Relaxed crystal structures

La4O3N (Pm-3m), relaxed in r2SCAN:
{"group": "Pm-3m", "cell": {"a": 5.184}, "sites": [["La", "1a", 0, 0, 0], ["La", "3c", 0, 0.5, 0.5], ["O", "3d", 0.5, 0, 0], ["N", "1b", 0.5, 0.5, 0.5]]}

Nb4O3N (Pm-3m), relaxed in r2SCAN:
{"group": "Pm-3m", "cell": {"a": 4.457}, "sites": [["Nb", "1a", 0, 0, 0], ["Nb", "3c", 0, 0.5, 0.5], ["O", "3d", 0.5, 0, 0], ["N", "1b", 0.5, 0.5, 0.5]]}

Ti4CO3 (Pm-3m), relaxed in r2SCAN:
{"group": "Pm-3m", "cell": {"a": 4.279}, "sites": [["Ti", "1a", 0, 0, 0], ["Ti", "3c", 0, 0.5, 0.5], ["O", "3d", 0.5, 0, 0], ["C", "1b", 0.5, 0.5, 0.5]]}

Sc4AlO3 (P63/mmc), relaxed in r2SCAN:
{"group": "P6_3/mmc", "cell": {"a": 3.163, "c": 24.533}, "sites": [["Sc", "4f", "1/3", "2/3", 0.0539], ["Sc", "4e", 0, 0, 0.1562], ["Al", "2c", "1/3", "2/3", 0.25], ["O", "2a", 0, 0, 0], ["O", "4f", "2/3", "1/3", 0.102]]}

La4InO3 (P63/mmc), relaxed in r2SCAN:
{"group": "P6_3/mmc", "cell": {"a": 3.714, "c": 28.21}, "sites": [["La", "4f", "1/3", "2/3", 0.0534], ["La", "4e", 0, 0, 0.1547], ["In", "2c", "1/3", "2/3", 0.25], ["O", "2a", 0, 0, 0], ["O", "4f", "2/3", "1/3", 0.1011]]}

La4NdO3 (P63/mmc), relaxed in r2SCAN:
{"group": "P6_3/mmc", "cell": {"a": 3.711, "c": 30.379}, "sites": [["La", "4f", "1/3", "2/3", 0.0482], ["La", "4e", 0, 0, 0.1439], ["Nd", "2c", "1/3", "2/3", 0.25], ["O", "2a", 0, 0, 0], ["O", "4f", "2/3", "1/3", 0.095]]}

Sc4CO3 (R-3m), relaxed in r2SCAN:
{"group": "R-3m", "cell": {"a": 3.197, "c": 31.181}, "sites": [["Sc", "6c", 0, 0, 0.1266], ["Sc", "6c", 0, 0, 0.3733], ["C", "3a", 0, 0, 0], ["O", "3b", 0, 0, 0.5], ["O", "6c", 0, 0, 0.2463]]}

MgTi4O3 (R-3m), relaxed in r2SCAN:
{"group": "R-3m", "cell": {"a": 2.943, "c": 36.516}, "sites": [["Mg", "3a", 0, 0, 0], ["Ti", "6c", 0, 0, 0.2627], ["Ti", "6c", 0, 0, 0.1309], ["O", "6c", 0, 0, 0.3661], ["O", "3b", 0, 0, 0.5]]}
